Relaxed structures: P63/mmc Ti2AlC(0001) on P21/c Pt5Se4(10-2)

18 cells of Ti2AlC(0001) on 2 of Pt5Se4(10-2), with [11-20] along [010]; the film is strained by +1.3% and −2.1% in the plane and +0.3% along its normal. The learned potential PET-MAD placed the film on the substrate, for up to three pairs of terminations. DFT then relaxed up to 6 Å on each side of the interface, with the rest of the substrate held and the rest of the film rigid, and the same atoms of each slab alone.

The interface (36 Al, 36 C, 60 Pt, 48 Se and 72 Ti atoms), relaxed in r2SCAN+rVV10:
252
Lattice="9.2729 0 0 0 15.523 0 0 0 40.32" pbc="T T F"
Se 1.597 6.617 7.215
Se 6.234 6.617 7.215
Se 0.719 14.374 7.211
Se 5.355 14.374 7.211
Pt 2.992 4.614 7.575
Pt 7.628 4.614 7.575
Pt 3.965 12.371 7.57
Pt 8.601 12.371 7.57
Se 0.108 2.904 7.719
Se 4.744 2.904 7.719
Se 2.209 10.665 7.715
Se 6.846 10.665 7.715
Pt 3.988 0.528 8.397
Pt 8.625 0.528 8.397
Pt 2.97 8.295 8.401
Pt 7.606 8.295 8.401
Pt 4.55 6.183 8.956
Pt 9.186 6.183 8.956
Pt 2.406 13.94 8.951
Pt 7.043 13.94 8.951
Pt 1.43 4.025 9.543
Pt 6.066 4.025 9.543
Pt 0.891 11.787 9.541
Pt 5.527 11.787 9.541
Se 2.516 1.717 9.916
Se 7.152 1.717 9.916
Se 4.44 9.482 9.919
Se 9.077 9.482 9.919
Pt 1.461 7.732 10.453
Pt 6.098 7.732 10.453
Pt 0.861 15.492 10.451
Pt 5.497 15.492 10.451
Se 2.834 5.716 10.681
Se 7.471 5.716 10.681
Se 4.119 13.476 10.679
Se 8.755 13.476 10.679
Se 0.598 3.505 11.851
Se 5.234 3.505 11.851
Se 1.718 11.267 11.852
Se 6.355 11.267 11.852
Pt 3.855 1.51 12.029
Pt 8.492 1.51 12.029
Pt 3.101 9.271 12.031
Pt 7.738 9.271 12.031
Se 0.176 7.547 12.516
Se 4.813 7.547 12.516
Se 2.142 15.308 12.516
Se 6.778 15.308 12.516
Pt 3.881 5.192 12.991
Pt 8.517 5.192 12.991
Pt 3.074 12.954 12.991
Pt 7.71 12.954 12.991
Pt 2.318 3.083 13.565
Pt 6.955 3.083 13.565
Pt 0 10.845 13.565
Pt 4.636 10.845 13.565
Pt 0.756 0.974 14.139
Pt 5.392 0.974 14.139
Pt 1.563 8.736 14.139
Pt 6.199 8.736 14.139
Se 2.495 6.381 14.613
Se 7.131 6.381 14.613
Se 4.46 14.143 14.613
Se 9.097 14.143 14.613
Pt 0.789 4.655 15.076
Pt 5.415 4.652 15.083
Pt 1.538 12.402 15.071
Pt 6.164 12.402 15.111
Se 4.031 2.663 15.234
Se 8.679 2.666 15.245
Se 2.947 10.414 15.282
Se 7.561 10.415 15.253
Se 1.896 0.403 16.397
Se 6.495 0.503 16.454
Se 0.457 8.232 16.471
Se 5.122 8.281 16.594
Pt 3.818 6.193 16.683
Pt 8.437 6.176 16.657
Pt 3.179 13.851 16.671
Pt 7.739 13.932 16.667
Se 0.126 12.163 17.122
Se 2.182 4.384 17.154
Se 6.784 4.381 17.173
Se 4.884 12.127 17.393
Pt 3.257 2.023 17.62
Pt 7.895 2.129 17.648
Pt 8.392 9.893 17.672
Pt 3.661 9.846 17.824
Pt 0.182 15.509 17.986
Pt 2.067 7.66 18.141
Pt 4.85 15.425 18.058
Pt 6.805 7.733 18.207
Pt 0.673 5.367 18.747
Pt 1.49 13.31 18.741
Pt 5.352 5.537 18.776
Pt 6.309 13.384 19.022
Se 4.421 3.259 19.476
Pt 6.222 1.575 19.736
Se 0.231 3.008 19.659
Se 2.24 11.035 19.651
Se 7.665 11.271 19.707
Se 3.282 14.581 19.703
Pt 1.894 1.111 19.776
Se 7.847 6.094 19.838
Se 3.515 6.804 19.849
Pt 0.145 8.671 19.792
Se 7.843 15.163 19.753
Pt 5.347 9.28 19.854
Ti 0.314 10.37 21.625
Ti 0.324 0.04 21.735
Ti 0.279 5.207 21.693
Ti 1.818 7.812 21.686
Ti 8.029 7.847 21.723
Ti 3.47 10.361 21.717
Ti 1.867 12.979 21.656
Ti 4.966 13.029 21.68
Ti 8.027 13.005 21.652
Ti 1.849 2.606 21.81
Ti 7.983 2.589 21.753
Ti 3.404 5.212 21.767
Ti 6.468 5.232 21.761
Ti 4.924 7.843 21.79
Ti 6.49 10.365 21.774
Ti 3.375 0.123 21.889
Ti 6.476 0.083 21.863
Ti 4.95 2.588 21.87
C 8.022 4.361 22.838
C 0.297 6.953 22.843
C 1.86 9.534 22.822
C 0.313 12.131 22.774
C 3.411 12.131 22.794
C 6.492 12.148 22.827
C 0.29 1.766 22.897
C 1.832 4.379 22.855
C 4.936 4.364 22.904
C 3.366 6.941 22.943
C 6.486 6.943 22.88
C 8.048 9.557 22.89
C 1.844 14.7 22.879
C 4.931 14.697 22.904
C 8.043 14.705 22.926
C 3.384 1.809 22.999
C 6.485 1.764 23.017
C 4.952 9.526 22.994
Ti 0.288 3.518 24.035
Ti 1.82 6.097 24.032
Ti 8.04 6.097 24.03
Ti 0.316 8.688 24.025
Ti 1.852 11.27 23.977
Ti 4.941 11.293 24.024
Ti 8.054 11.291 24.004
Ti 0.311 13.83 24.015
Ti 3.388 13.822 24.034
Ti 6.493 13.837 24.044
Ti 1.821 0.907 24.095
Ti 4.937 0.9 24.129
Ti 8.054 0.91 24.083
Ti 3.377 3.541 24.077
Ti 6.497 3.527 24.07
Ti 4.935 6.096 24.061
Ti 3.374 8.677 24.054
Ti 6.502 8.672 24.075
Al 0.301 0.092 26.315
Al 3.393 0.092 26.315
Al 6.483 0.092 26.315
Al 1.847 2.679 26.315
Al 4.938 2.679 26.315
Al 8.029 2.679 26.315
Al 0.301 5.266 26.315
Al 3.393 5.266 26.315
Al 6.483 5.266 26.315
Al 1.847 7.854 26.315
Al 4.938 7.854 26.315
Al 8.029 7.854 26.315
Al 0.301 10.441 26.315
Al 3.393 10.441 26.315
Al 6.483 10.441 26.315
Al 1.847 13.028 26.315
Al 4.938 13.028 26.315
Al 8.029 13.028 26.315
Ti 1.851 0.945 28.567
Ti 4.942 0.945 28.567
Ti 8.033 0.945 28.567
Ti 0.305 3.533 28.567
Ti 3.397 3.533 28.567
Ti 6.487 3.533 28.567
Ti 1.851 6.12 28.567
Ti 4.942 6.12 28.567
Ti 8.033 6.12 28.567
Ti 0.305 8.707 28.567
Ti 3.397 8.707 28.567
Ti 6.487 8.707 28.567
Ti 1.851 11.294 28.567
Ti 4.942 11.294 28.567
Ti 8.033 11.294 28.567
Ti 0.305 13.881 28.567
Ti 3.397 13.881 28.567
Ti 6.487 13.881 28.567
C 0.306 1.805 29.718
C 3.397 1.805 29.718
C 6.488 1.805 29.718
C 1.852 4.392 29.718
C 4.943 4.392 29.718
C 8.034 4.392 29.718
C 0.306 6.979 29.718
C 3.397 6.979 29.718
C 6.488 6.979 29.718
C 1.852 9.566 29.718
C 4.943 9.566 29.718
C 8.034 9.566 29.718
C 0.306 12.153 29.718
C 3.397 12.153 29.718
C 6.488 12.153 29.718
C 1.852 14.74 29.718
C 4.943 14.74 29.718
C 8.034 14.74 29.718
Ti 0.306 0.074 30.881
Ti 3.397 0.074 30.881
Ti 6.488 0.074 30.881
Ti 1.851 2.661 30.881
Ti 4.942 2.661 30.881
Ti 8.033 2.661 30.881
Ti 0.306 5.248 30.881
Ti 3.397 5.248 30.881
Ti 6.488 5.248 30.881
Ti 1.851 7.835 30.881
Ti 4.942 7.835 30.881
Ti 8.033 7.835 30.881
Ti 0.306 10.422 30.881
Ti 3.397 10.422 30.881
Ti 6.488 10.422 30.881
Ti 1.851 13.009 30.881
Ti 4.942 13.009 30.881
Ti 8.033 13.009 30.881
Al 1.856 0.914 33.12
Al 4.947 0.914 33.12
Al 8.038 0.914 33.12
Al 0.311 3.502 33.12
Al 3.402 3.502 33.12
Al 6.493 3.502 33.12
Al 1.856 6.089 33.12
Al 4.947 6.089 33.12
Al 8.038 6.089 33.12
Al 0.311 8.676 33.12
Al 3.402 8.676 33.12
Al 6.493 8.676 33.12
Al 1.856 11.263 33.12
Al 4.947 11.263 33.12
Al 8.038 11.263 33.12
Al 0.311 13.85 33.12
Al 3.402 13.85 33.12
Al 6.493 13.85 33.12

The strained slab of P63/mmc Ti2AlC(0001) alone (36 Al, 36 C and 72 Ti atoms), relaxed in r2SCAN+rVV10:
144
Lattice="9.2729 0 0 0 15.523 0 0 0 25.6" pbc="T T F"
Ti 0.306 0.079 7.117
Ti 3.397 0.08 7.117
Ti 6.487 0.08 7.117
Ti 1.851 2.667 7.117
Ti 4.942 2.667 7.117
Ti 8.033 2.667 7.117
Ti 0.306 5.254 7.117
Ti 3.397 5.254 7.117
Ti 6.487 5.254 7.117
Ti 1.851 7.841 7.117
Ti 4.942 7.841 7.117
Ti 8.033 7.841 7.117
Ti 0.306 10.428 7.117
Ti 3.397 10.428 7.117
Ti 6.488 10.428 7.117
Ti 1.851 13.015 7.117
Ti 4.942 13.015 7.117
Ti 8.033 13.015 7.117
C 0.306 1.811 8.242
C 3.397 1.811 8.242
C 6.488 1.811 8.242
C 1.851 4.398 8.242
C 4.942 4.398 8.242
C 8.033 4.398 8.242
C 0.306 6.985 8.242
C 3.397 6.985 8.242
C 6.488 6.985 8.242
C 1.851 9.572 8.242
C 4.942 9.572 8.242
C 8.033 9.572 8.242
C 0.306 12.159 8.242
C 3.397 12.159 8.242
C 6.488 12.159 8.242
C 1.851 14.747 8.242
C 4.942 14.747 8.242
C 8.033 14.747 8.242
Ti 1.851 0.952 9.416
Ti 4.942 0.952 9.416
Ti 8.033 0.952 9.416
Ti 0.306 3.539 9.416
Ti 3.397 3.539 9.416
Ti 6.488 3.539 9.416
Ti 1.851 6.127 9.416
Ti 4.942 6.127 9.416
Ti 8.033 6.127 9.416
Ti 0.306 8.714 9.416
Ti 3.397 8.714 9.416
Ti 6.488 8.714 9.416
Ti 1.851 11.301 9.416
Ti 4.942 11.301 9.416
Ti 8.033 11.301 9.416
Ti 0.306 13.888 9.416
Ti 3.397 13.888 9.416
Ti 6.488 13.888 9.416
Al 0.305 0.122 11.685
Al 3.396 0.122 11.685
Al 6.487 0.122 11.685
Al 1.851 2.709 11.685
Al 4.941 2.709 11.685
Al 8.033 2.709 11.685
Al 0.305 5.296 11.685
Al 3.396 5.296 11.685
Al 6.487 5.296 11.685
Al 1.851 7.883 11.685
Al 4.941 7.883 11.685
Al 8.033 7.883 11.685
Al 0.305 10.471 11.685
Al 3.396 10.471 11.685
Al 6.487 10.471 11.685
Al 1.851 13.058 11.685
Al 4.941 13.058 11.685
Al 8.033 13.058 11.685
Ti 1.855 0.975 13.937
Ti 4.946 0.975 13.937
Ti 8.037 0.975 13.937
Ti 0.309 3.563 13.937
Ti 3.4 3.563 13.937
Ti 6.491 3.563 13.937
Ti 1.855 6.15 13.937
Ti 4.946 6.15 13.937
Ti 8.037 6.15 13.937
Ti 0.309 8.737 13.937
Ti 3.4 8.737 13.937
Ti 6.491 8.737 13.937
Ti 1.855 11.324 13.937
Ti 4.946 11.324 13.937
Ti 8.037 11.324 13.937
Ti 0.309 13.911 13.937
Ti 3.4 13.911 13.937
Ti 6.491 13.911 13.937
C 0.31 1.835 15.088
C 3.401 1.835 15.088
C 6.492 1.835 15.088
C 1.855 4.422 15.088
C 4.946 4.422 15.088
C 8.037 4.422 15.088
C 0.31 7.009 15.088
C 3.401 7.009 15.088
C 6.492 7.009 15.088
C 1.855 9.596 15.088
C 4.946 9.596 15.088
C 8.037 9.596 15.088
C 0.31 12.183 15.088
C 3.401 12.183 15.088
C 6.492 12.183 15.088
C 1.855 14.77 15.088
C 4.946 14.77 15.088
C 8.037 14.77 15.088
Ti 0.309 0.104 16.25
Ti 3.4 0.104 16.25
Ti 6.491 0.104 16.25
Ti 1.855 2.691 16.25
Ti 4.946 2.691 16.25
Ti 8.037 2.691 16.25
Ti 0.309 5.278 16.25
Ti 3.4 5.278 16.25
Ti 6.491 5.278 16.25
Ti 1.855 7.865 16.25
Ti 4.946 7.865 16.25
Ti 8.037 7.865 16.25
Ti 0.309 10.452 16.25
Ti 3.4 10.452 16.25
Ti 6.491 10.452 16.25
Ti 1.855 13.039 16.25
Ti 4.946 13.039 16.25
Ti 8.037 13.039 16.25
Al 1.86 0.944 18.489
Al 4.951 0.944 18.489
Al 8.042 0.944 18.489
Al 0.314 3.532 18.489
Al 3.405 3.532 18.489
Al 6.496 3.532 18.489
Al 1.86 6.119 18.489
Al 4.951 6.119 18.489
Al 8.042 6.119 18.489
Al 0.314 8.706 18.489
Al 3.405 8.706 18.489
Al 6.496 8.706 18.489
Al 1.86 11.293 18.489
Al 4.951 11.293 18.489
Al 8.042 11.293 18.489
Al 0.314 13.88 18.489
Al 3.405 13.88 18.489
Al 6.496 13.88 18.489
